Relaxed crystal structures

BaNiTe3 (Pm-3m), relaxed in r2SCAN:
{"group": "Pm-3m", "cell": {"a": 5.262}, "sites": [["Ba", "1a", 0, 0, 0], ["Ni", "1b", 0.5, 0.5, 0.5], ["Te", "3c", 0, 0.5, 0.5]]}

BaNiTe3 (Pnma), relaxed in r2SCAN:
{"group": "Pnma", "cell": {"a": 8.722, "b": 4.164, "c": 16.565}, "sites": [["Ba", "4c", 0.4122, 0.25, 0.8287], ["Ni", "4c", 0.1636, 0.25, 0.0474], ["Te", "4c", 0.2767, 0.25, 0.197], ["Te", "4c", 0.1605, 0.25, 0.5002], ["Te", "4c", 0.0034, 0.25, 0.9185]]}

BaNiTe3 (P21/m), relaxed in r2SCAN:
{"group": "P2_1/m", "cell": {"a": 6.842, "b": 7.293, "c": 12.847, "beta": 94.3}, "sites": [["Ba", "2e", 0.0256, 0.25, 0.6366], ["Ba", "2e", 0.4858, 0.25, 0.3559], ["Ni", "2a", 0, 0, 0], ["Ni", "2e", 0.502, 0.25, 0.9997], ["Te", "2e", 0.1895, 0.25, 0.1012], ["Te", "2e", 0.5223, 0.25, 0.6238], ["Te", "2e", 0.8111, 0.25, 0.8912], ["Te", "2e", 0.9852, 0.25, 0.361], ["Te", "4f", 0.3098, 0.005, 0.8945]]}

BaNiTe3 (P21/m), relaxed in r2SCAN:
{"group": "P2_1/m", "cell": {"a": 6.895, "b": 7.331, "c": 50.766, "beta": 89.14}, "sites": [["Ni", "4f", 0.0356, 0.0004, 0.055], ["Ni", "2e", 0.5358, 0.25, 0.0551], ["Ni", "2e", 0.5354, 0.75, 0.055], ["Te", "4f", 0.3648, 0, 0.0288], ["Te", "2e", 0.8642, 0.25, 0.0288], ["Te", "2e", 0.8653, 0.75, 0.0289], ["Te", "4f", 0.7067, -0.0005, 0.0811], ["Te", "2e", 0.2067, 0.25, 0.081], ["Te", "2e", 0.2059, 0.75, 0.0813], ["Ni", "4f", 0.1183, 0.0004, 0.1649], ["Ni", "2e", 0.6216, 0.25, 0.1649], ["Ni", "2e", 0.6185, 0.75, 0.1651], ["Te", "4f", 0.4482, 0.0008, 0.139], ["Te", "2e", 0.9462, 0.25, 0.1385], ["Te", "2e", 0.9492, 0.75, 0.1393], ["Te", "4f", 0.791, 0.9956, 0.1916], ["Te", "2e", 0.2939, 0.25, 0.1908], ["Te", "2e", 0.2879, 0.75, 0.1914], ["Ba", "2e", 0.5324, 0.25, 0.2564], ["Ba", "2e", 1.0244, 0.75, 0.2571], ["Te", "2e", 1.0309, 0.25, 0.2572], ["Te", "2e", 0.5257, 0.75, 0.2587], ["Te", "2e", 0.5208, 0.25, 0.3259], ["Te", "2e", 1.0191, 0.75, 0.3262], ["Ba", "2e", 1.0209, 0.25, 0.3263], ["Ba", "2e", 0.519, 0.75, 0.3268], ["Ba", "2e", 0.5123, 0.25, 0.3956], ["Ba", "2e", 1.0118, 0.75, 0.3958], ["Te", "2e", 1.0123, 0.25, 0.3958], ["Te", "2e", 0.5118, 0.75, 0.3961], ["Te", "2e", 0.5041, 0.25, 0.4651], ["Te", "2e", 1.0039, 0.75, 0.4653], ["Ba", "2e", 1.0041, 0.25, 0.4652], ["Ba", "2e", 0.5039, 0.75, 0.4654]]}

BaNiTe3 (P-1), relaxed in r2SCAN:
{"group": "P-1", "cell": {"a": 6.855, "b": 7.627, "c": 12.696, "alpha": 89.28, "beta": 85.23, "gamma": 90.12}, "sites": [["Ni", "1a", 0, 0, 0], ["Ni", "1c", 0, 0.5, 0], ["Ni", "2i", 0.5005, 0.2472, 0.0011], ["Te", "2i", 0.3081, 0.9935, 0.1066], ["Te", "2i", 0.323, 0.4966, 0.1067], ["Te", "2i", 0.8208, 0.2474, 0.1159], ["Te", "2i", 0.8076, 0.7563, 0.1172], ["Ba", "2i", 0.5644, 0.018, 0.3237], ["Ba", "2i", -0.0076, 0.5149, 0.3191], ["Te", "2i", 0.1332, 0.1398, 0.4874], ["Te", "2i", 0.6352, 0.3649, 0.5123]]}

BaNiTe3 (Cmcm), relaxed in r2SCAN:
{"group": "Cmcm", "cell": {"a": 4.022, "b": 12.647, "c": 11.268}, "sites": [["Ba", "4c", 0, 0.2178, 0.25], ["Ni", "4a", 0, 0, 0], ["Te", "4c", 0, 0.9465, 0.25], ["Te", "8f", 0, 0.6269, 0.0122]]}

BaNiTe3 (C2/m), relaxed in r2SCAN:
{"group": "C2/m", "cell": {"a": 6.828, "b": 20.17, "c": 33.887, "beta": 87.25}, "sites": [["Ni", "2a", 0, 0, 0], ["Ni", "4g", 0, 0.1998, 0], ["Ni", "4g", 0, 0.4004, 0], ["Te", "4i", 0.3256, 0, 0.0375], ["Te", "8j", 0.3253, 0.1994, 0.0374], ["Te", "8j", 0.3252, 0.4008, 0.0374], ["Te", "4i", 0.651, 0, 0.1153], ["Te", "8j", 0.6473, 0.1999, 0.1173], ["Te", "8j", 0.6499, 0.4004, 0.116], ["Ni", "4i", 0.9734, 0, 0.1534], ["Ni", "8j", 0.975, 0.1998, 0.1538], ["Ni", "8j", 0.9743, 0.4, 0.1537], ["Te", "4i", 0.2986, 0, 0.1901], ["Te", "8j", 0.3022, 0.2008, 0.1913], ["Te", "8j", 0.2992, 0.3992, 0.191], ["Ba", "4i", 0.0428, 0, 0.288], ["Ba", "8j", 0.0503, 0.3335, 0.2884], ["Te", "4i", 0.5439, 0, 0.2905], ["Te", "8j", 0.5496, 0.3333, 0.2913], ["Te", "4i", 0.0238, 0, 0.3939], ["Te", "8j", 0.0259, 0.3333, 0.394], ["Ba", "4i", 0.5235, 0, 0.3946], ["Ba", "8j", 0.5256, 0.3334, 0.395], ["Ba", "2c", 0, 0, 0.5], ["Ba", "4h", 0, 0.3334, 0.5], ["Te", "2d", 0, 0.5, 0.5], ["Te", "4h", 0, 0.1667, 0.5]]}

BaNiTe3 (P21/m), relaxed in r2SCAN+rVV10:
{"group": "P2_1/m", "cell": {"a": 6.819, "b": 7.208, "c": 12.639, "beta": 94.24}, "sites": [["Ba", "2e", 0.0278, 0.25, 0.6377], ["Ba", "2e", 0.4876, 0.25, 0.3528], ["Ni", "2a", 0, 0, 0], ["Ni", "2e", 0.5022, 0.25, 0.9999], ["Te", "2e", 0.1905, 0.25, 0.1033], ["Te", "2e", 0.5239, 0.25, 0.6235], ["Te", "2e", 0.8076, 0.25, 0.8887], ["Te", "2e", 0.9867, 0.25, 0.3596], ["Te", "4f", 0.3081, 0.0059, 0.8915]]}

BaNiTe3 (P21/c), relaxed in r2SCAN:
{"group": "P2_1/c", "cell": {"a": 50.984, "b": 7.327, "c": 6.873, "beta": 90.9}, "sites": [["Ba", "4e", 0.0346, 0.0001, 0.254], ["Ba", "4e", 0.1039, 0.5003, 0.262], ["Ba", "4e", 0.1728, 0.0007, 0.2701], ["Ba", "4e", 0.2423, -0.0013, 0.7795], ["Ni", "4e", 0.3337, 0.6243, 0.8761], ["Ni", "4e", 0.3335, 0.1244, 0.8777], ["Ni", "4e", 0.4451, 0.1254, 0.2077], ["Ni", "4e", 0.4449, 0.6249, 0.2082], ["Te", "4e", 0.0347, 0.5001, 0.254], ["Te", "4e", 0.1037, 0.0003, 0.262], ["Te", "4e", 0.1733, 0.501, 0.2701], ["Te", "4e", 0.2412, 0.0033, 0.2793], ["Te", "4e", 0.3076, 0.1219, 0.5519], ["Te", "4e", 0.3071, 0.6298, 0.5487], ["Te", "4e", 0.3592, 0.6246, 0.2049], ["Te", "4e", 0.36, 0.1261, 0.2024], ["Te", "4e", 0.4189, 0.1253, 0.5278], ["Te", "4e", 0.4185, 0.6242, 0.5295], ["Te", "4e", 0.471, 0.1245, 0.8862], ["Te", "4e", 0.4708, 0.6255, 0.8874]]}
